Relaxed structures: Pbam Ca2SnO4(111) on I-42d AgGaS2(101)

1 cell of Ca2SnO4(111) on 2 of AgGaS2(101), with [10-1] along [11-1]; the film is strained by +2.3% and −0.8% in the plane and −0.4% along its normal. The learned potential PET-MAD placed the film on the substrate, for up to three pairs of terminations. DFT then relaxed up to 6 Å on each side of the interface, with the rest of the substrate held and the rest of the film rigid, and the same atoms of each slab alone.

The interface (20 Ag, 28 Ca, 20 Ga, 56 O, 40 S and 14 Sn atoms), relaxed in r2SCAN+rVV10:
178
Lattice="-2.8673 5.9002 0 -8.6019 -5.9002 0 0 0 57.6" pbc="T T F"
S -7.732 -0.214 7.256
S -1.998 -0.214 7.256
Ag -5.916 -1.62 7.717
Ag -3.048 4.28 7.717
Ag -8.883 -4.791 8.501
Ag -6.016 1.109 8.501
S -9.92 -2.531 9.03
S -4.185 -2.531 9.03
Ga -8.521 -0.691 9.294
Ga -2.787 -0.691 9.294
S -9.79 1.09 10.021
S -4.055 1.091 10.021
Ga -5.739 -2.964 10.674
Ga -2.871 2.936 10.674
S -7.176 -1.25 11.091
S -4.309 4.65 11.091
Ag -8.583 -5.236 11.895
Ag -5.715 0.664 11.895
S -7.386 2.476 12.538
S -1.651 2.476 12.538
Ag -8.602 -1.601 13.165
Ag -2.867 -1.601 13.165
S -10.036 0.329 13.981
S -4.301 0.328 13.981
Ga -5.735 -3.854 14.418
Ga -2.867 2.046 14.418
S -6.951 -2.031 15.044
S -4.084 3.87 15.044
Ga -5.735 -0.207 15.671
Ga -2.867 5.693 15.671
S -7.168 1.511 16.107
S -1.434 1.511 16.107
Ag -8.602 -2.46 16.924
Ag -5.735 3.44 16.924
S -10.253 -0.637 17.55
S -4.518 -0.637 17.55
Ag -8.602 1.186 18.177
Ag -2.867 1.186 18.177
S -7.168 -2.785 18.993
S -4.301 3.115 18.993
Ga -5.735 -1.067 19.43
Ga -2.867 4.833 19.43
S -6.951 0.756 20.056
S -1.216 0.756 20.056
Ga -8.602 -3.32 20.683
Ga -5.735 2.58 20.683
S -10.036 -1.603 21.119
S -4.301 -1.603 21.119
Ag -8.602 0.326 21.936
Ag -2.867 0.326 21.936
S -7.386 -3.75 22.562
S -4.518 2.15 22.562
Ag -5.735 -1.927 23.188
Ag -2.867 3.973 23.188
S -7.168 0.002 24.005
S -1.434 0.002 24.005
Ga -8.602 -4.18 24.441
Ga -5.735 1.72 24.441
S -9.818 -2.357 25.068
S -4.084 -2.357 25.068
Ga -8.602 -0.534 25.694
Ga -2.867 -0.534 25.694
S -4.216 1.266 26.064
S -7.155 -4.714 26.15
Ag -5.7 -2.78 26.991
Ag -2.775 3.195 27.087
S -7.45 -1.028 27.598
S -1.685 -0.952 27.576
Ag -5.796 0.795 27.91
Ag -8.392 -5.269 28.29
S -7.008 2.785 28.982
S -1.325 2.558 29.114
Ga -8.641 -1.499 29.487
Ga -2.919 -1.258 29.515
S -4.311 0.489 29.929
S -9.711 0.327 30.332
Ga -5.498 -3.735 30.633
Ga -3.072 2.234 30.567
S -3.939 4.34 30.824
S -7.115 -2.151 31.043
Ca -8.834 -4.113 32.395
O -2.652 1.759 32.355
O -7.705 1.923 32.353
O -4.564 -0.964 32.535
Ca -5.506 1.085 32.816
O -9.603 -2.113 33.139
Sn -5.72 -2.273 33.377
Ca -8.98 0.083 33.416
Sn -2.973 3.601 33.407
O -4.912 3.239 33.559
Ca -2.792 -0.462 33.717
O -3.144 5.684 33.812
O -7.071 -3.662 33.988
O -6.902 -0.671 34.18
O -4.511 0.783 35.027
O -4.761 -2.244 35.209
Ca -8.698 -2.43 35.275
O -2.621 3.362 35.433
Ca -5.486 2.864 35.691
O -9.479 -0.276 35.757
Sn -5.774 -0.505 35.971
Sn -2.896 5.415 35.962
O -2.042 -0.748 36.063
Ca -6.109 -3.956 36.24
O -8.853 -4.372 36.561
Ca -2.841 1.361 36.604
O -7.03 -1.86 36.85
O -6.827 1.122 36.841
O -4.682 -0.379 37.792
O -4.474 2.607 37.771
Ca -8.689 -0.644 37.983
O -2.623 5.133 38.052
Ca -2.542 -1.226 38.362
O -6.575 -4.393 38.506
Sn -8.598 -4.632 38.66
Sn -5.729 1.269 38.661
O -2.018 1.031 38.814
Ca -6.05 -2.137 38.958
O -8.838 -2.595 39.268
Ca -2.774 3.181 39.335
O -6.777 2.917 39.529
O -6.986 -0.068 39.55
O -4.645 1.416 40.507
O -4.437 4.402 40.486
Ca -8.652 1.151 40.699
O -8.32 -4.873 40.767
Ca -2.505 0.569 41.077
O -6.537 -2.599 41.222
Sn -8.561 -2.837 41.375
Sn -5.692 3.063 41.376
O -1.981 2.826 41.53
Ca -6.013 -0.342 41.673
O -8.8 -0.8 41.984
Ca -2.736 4.976 42.051
O -3.873 -1.188 42.245
O -6.949 1.727 42.266
O -1.533 0.297 43.202
O -4.608 3.21 43.223
Ca -5.747 -2.954 43.414
O -8.283 -3.078 43.483
Ca -2.468 2.364 43.792
O -6.5 -0.804 43.937
Sn -8.524 -1.042 44.091
Sn -2.787 -1.042 44.091
O -10.546 -1.279 44.245
Ca -5.976 1.453 44.389
O -8.763 0.995 44.699
Ca -8.434 -5.03 44.766
O -4.045 -2.378 44.981
O -3.836 0.607 44.96
O -1.682 -0.895 45.905
O -1.496 2.099 45.875
O -8.273 -1.3 46.201
Ca -5.687 -1.119 46.153
Ca -2.43 4.167 46.495
O -6.488 0.985 46.699
Sn -8.5 0.712 46.79
Sn -2.728 0.741 46.785
O -10.524 0.482 46.968
Ca -5.921 3.263 47.086
O -5.952 -3.141 47.247
Ca -8.472 -3.282 47.462
O -3.811 2.431 47.526
O -3.959 -0.575 47.713
O -1.611 1.039 48.537
O -9.969 -2.013 48.777
O -8.307 0.549 48.959
Ca -5.619 0.714 49.014
Ca -11.073 0.109 49.231
Sn -5.631 -3.231 49.27
O -6.522 2.81 49.335
Sn -2.892 2.622 49.377
O -7.575 -3.604 49.717
O -5.939 -1.338 49.915
Ca -2.998 -0.909 49.911
O -3.738 4.316 50.046
Ca -8.15 -1.447 50.084
O -3.783 1.172 50.345

The strained slab of Pbam Ca2SnO4(111) alone (28 Ca, 56 O and 14 Sn atoms), relaxed in r2SCAN+rVV10:
98
Lattice="-2.8673 5.9002 0 -8.6019 -5.9002 0 0 0 32" pbc="T T F"
O -4.732 -0.948 7.026
Ca -8.979 -4.234 7.297
O -7.619 1.821 7.373
Ca -5.498 1.138 7.482
O -2.586 1.569 7.476
O -9.551 -2.076 7.665
Sn -5.623 -2.389 8.003
O -4.858 3.32 8.04
Ca -8.904 0.115 8.15
Sn -2.888 3.464 8.108
Ca -2.906 -0.492 8.378
O -3.08 5.577 8.418
O -7.148 -3.659 8.581
O -6.904 -0.823 8.842
O -4.561 0.802 9.665
O -4.702 -2.197 9.845
Ca -8.644 -2.395 9.907
O -2.572 3.366 10.124
Ca -5.464 2.866 10.289
O -9.462 -0.258 10.405
Sn -5.79 -0.513 10.596
Sn -2.886 5.413 10.589
O -2.032 -0.757 10.677
Ca -6.088 -3.944 10.881
O -8.842 -4.375 11.171
Ca -2.837 1.347 11.229
O -7.022 -1.875 11.499
O -6.835 1.122 11.468
O -4.682 -0.378 12.417
O -4.474 2.609 12.397
Ca -8.689 -0.642 12.609
O -2.623 5.134 12.678
Ca -2.542 -1.225 12.987
O -6.574 -4.392 13.132
Sn -8.598 -4.63 13.286
Sn -5.729 1.27 13.286
O -2.018 1.032 13.44
Ca -6.05 -2.135 13.583
O -8.838 -2.593 13.894
Ca -2.773 3.182 13.961
O -6.986 -0.067 14.176
O -6.777 2.918 14.155
O -4.645 1.417 15.133
O -4.437 4.403 15.112
Ca -8.652 1.153 15.325
O -8.32 -4.871 15.393
Ca -2.505 0.57 15.703
O -6.537 -2.597 15.847
Sn -8.561 -2.835 16.001
Sn -5.691 3.065 16.002
O -1.981 2.827 16.155
Ca -6.013 -0.34 16.299
O -8.8 -0.799 16.609
Ca -2.736 4.977 16.676
O -3.873 -1.187 16.87
O -6.949 1.728 16.892
O -1.532 0.298 17.828
O -4.608 3.212 17.848
Ca -5.747 -2.953 18.04
O -8.283 -3.077 18.108
Ca -2.468 2.365 18.418
O -6.5 -0.803 18.563
Sn -8.523 -1.041 18.716
Sn -2.787 -1.041 18.717
O -10.546 -1.278 18.871
Ca -5.976 1.454 19.014
O -8.763 0.996 19.325
Ca -8.434 -5.029 19.392
O -4.045 -2.377 19.607
O -3.835 0.608 19.585
O -1.682 -0.893 20.531
O -1.496 2.1 20.501
O -8.272 -1.298 20.827
Ca -5.686 -1.117 20.778
Ca -2.43 4.168 21.12
O -6.488 0.986 21.325
Sn -8.5 0.713 21.416
Sn -2.728 0.742 21.411
O -10.524 0.483 21.593
Ca -5.921 3.264 21.712
O -5.952 -3.139 21.873
Ca -8.472 -3.281 22.088
O -3.811 2.433 22.152
O -3.959 -0.573 22.338
O -1.611 1.04 23.162
O -9.968 -2.012 23.403
O -8.307 0.551 23.585
Ca -5.619 0.716 23.639
Sn -5.63 -3.23 23.896
Ca -11.073 0.11 23.856
Sn -2.891 2.624 24.003
O -6.522 2.811 23.961
O -7.574 -3.603 24.342
O -5.939 -1.337 24.541
Ca -2.998 -0.908 24.537
Ca -8.15 -1.446 24.71
O -3.738 4.317 24.672
O -3.783 1.173 24.971

The interface (20 Ag, 28 Ca, 20 Ga, 56 O, 40 S and 14 Sn atoms), relaxed in r2SCAN+rVV10:
178
Lattice="-2.8673 5.9002 0 -8.6019 -5.9002 0 0 0 57.6" pbc="T T F"
S -9.953 -2.487 7.279
S -4.218 -2.487 7.279
S -7.013 -4.74 8.075
S -4.146 1.16 8.075
Ga -8.943 -0.838 8.29
Ga -3.208 -0.838 8.29
Ga -5.729 -3.036 8.845
Ga -2.862 2.864 8.845
S -7.047 -1.187 9.405
S -4.18 4.713 9.405
Ag -8.476 -5.085 10.114
Ag -5.608 0.816 10.114
S -7.411 2.475 10.784
S -1.677 2.475 10.784
Ag -8.609 -1.609 11.378
Ag -2.874 -1.609 11.378
S -10.036 0.329 12.232
S -4.301 0.328 12.232
Ga -5.735 -3.854 12.669
Ga -2.867 2.046 12.669
S -6.951 -2.031 13.295
S -4.084 3.87 13.295
Ga -5.735 -0.207 13.922
Ga -2.867 5.693 13.922
S -7.168 1.511 14.358
S -1.434 1.511 14.358
Ag -8.602 -2.46 15.175
Ag -5.735 3.44 15.175
S -10.253 -0.637 15.801
S -4.518 -0.637 15.801
Ag -8.602 1.186 16.428
Ag -2.867 1.186 16.428
S -7.168 -2.785 17.244
S -4.301 3.115 17.244
Ga -5.735 -1.067 17.68
Ga -2.867 4.833 17.68
S -6.951 0.756 18.307
S -1.216 0.756 18.307
Ga -8.602 -3.32 18.934
Ga -5.735 2.58 18.934
S -10.036 -1.603 19.37
S -4.301 -1.603 19.37
Ag -8.602 0.326 20.187
Ag -2.867 0.326 20.187
S -7.386 -3.75 20.813
S -4.518 2.15 20.813
Ag -5.735 -1.927 21.439
Ag -2.867 3.973 21.439
S -7.168 0.002 22.256
S -1.434 0.002 22.256
Ga -8.602 -4.18 22.692
Ga -5.735 1.72 22.692
S -9.818 -2.357 23.319
S -4.084 -2.357 23.319
Ga -8.602 -0.534 23.945
Ga -2.867 -0.534 23.945
S -7.168 -4.716 24.382
S -4.301 1.184 24.382
Ag -5.735 -2.787 25.198
Ag -2.867 3.113 25.198
S -7.386 -0.964 25.825
S -1.651 -0.964 25.825
Ag -8.484 -5.151 26.489
Ag -5.531 0.681 26.557
S -7.096 2.622 27.185
S -1.366 2.703 27.199
Ga -2.841 -1.535 27.678
Ga -8.604 -1.445 27.687
S -9.863 0.313 28.46
S -3.972 0.287 28.512
Ga -5.67 -3.707 28.88
Ga -2.663 2.161 28.982
S -6.953 -1.792 29.217
S -4.241 3.801 29.308
Ag -2.855 5.625 30.413
Ag -5.147 -0.252 30.59
Ag -7.81 -3.494 30.816
S -1.557 1.916 30.912
S -7.799 1.735 30.956
Ag -5.488 2.658 31.082
Ca -8.038 -0.795 32.466
O -3.946 1.774 32.521
O -3.536 4.861 32.511
O -5.735 -0.795 32.64
Ca -2.817 -0.219 32.837
O -7.416 -2.982 33.063
Sn -5.419 -2.727 33.315
Sn -2.709 3.158 33.266
O -6.311 3.439 33.405
Ca -8.046 -5.211 33.51
O -9.843 -1.437 33.906
O -8.109 1.082 33.866
Ca -5.589 1.211 33.878
O -1.536 1.548 34.127
O -3.848 0.031 35.034
O -3.631 3.073 35.149
Ca -8.297 -2.622 35.23
O -5.76 -2.515 35.368
Ca -5.772 3.874 35.633
O -7.525 -4.786 35.755
Sn -8.361 1.347 35.947
Sn -2.609 1.363 35.94
O -6.338 1.599 36.087
Ca -10.882 -1.122 36.219
O -8.135 -0.682 36.536
Ca -5.547 -0.542 36.602
O -1.552 -0.279 36.812
O -1.352 2.71 36.822
O -3.908 -1.764 37.747
O -3.7 1.223 37.768
Ca -8.295 -4.413 37.96
O -8.626 1.611 38.028
Ca -5.839 2.069 38.338
O -10.409 -0.663 38.482
Sn -8.386 -0.425 38.636
Sn -2.653 -0.425 38.637
O -6.363 -0.188 38.79
Ca -2.332 2.98 38.934
O -8.146 -2.462 39.244
Ca -5.608 -2.337 39.311
O -1.395 0.911 39.527
O -4.472 3.826 39.505
O -3.737 -0.572 40.483
O -6.812 2.341 40.463
Ca -11.199 -0.308 40.675
O -8.663 -0.184 40.743
Ca -5.877 0.274 41.053
O -1.845 3.442 41.198
Sn -8.423 -2.22 41.351
Sn -5.558 3.68 41.352
O -6.401 -1.983 41.506
Ca -2.369 1.185 41.649
O -8.183 -4.257 41.96
Ca -8.513 1.768 42.027
O -1.433 -0.884 42.242
O -4.509 2.031 42.221
O -3.774 -2.367 43.199
O -6.849 0.546 43.178
Ca -2.635 3.797 43.391
O -8.701 -1.979 43.459
Ca -5.914 -1.52 43.769
O -1.882 1.647 43.913
Sn -8.46 -4.015 44.067
Sn -5.595 1.885 44.068
O -6.438 -3.777 44.221
Ca -2.406 -0.61 44.365
O -11.088 -0.152 44.675
Ca -8.55 -0.027 44.742
O -4.546 0.237 44.936
O -4.337 3.222 44.957
O -6.886 -1.256 45.851
O -6.7 1.738 45.881
Ca -2.695 1.962 46.129
O -8.711 -3.757 46.177
Ca -5.951 -3.323 46.471
O -1.894 -0.142 46.675
Sn -8.484 -5.769 46.766
Sn -5.654 0.102 46.761
O -9.327 0.361 46.944
Ca -5.328 3.48 47.062
O -2.43 3.984 47.224
Ca -8.512 -1.774 47.438
O -4.571 -1.588 47.502
O -4.423 1.418 47.689
O -6.771 -0.196 48.513
O -7.015 -3.043 48.754
O -8.677 -5.606 48.935
Ca -2.763 0.129 48.99
Ca -8.778 0.734 49.207
Sn -2.751 4.074 49.246
O -4.727 3.934 49.311
Sn -5.49 -1.779 49.354
O -9.409 -1.453 49.693
Ca -5.384 1.753 49.888
O -2.442 2.181 49.891
O -7.511 2.427 50.023
Ca -8.834 -3.61 50.06
O -4.599 -0.329 50.321
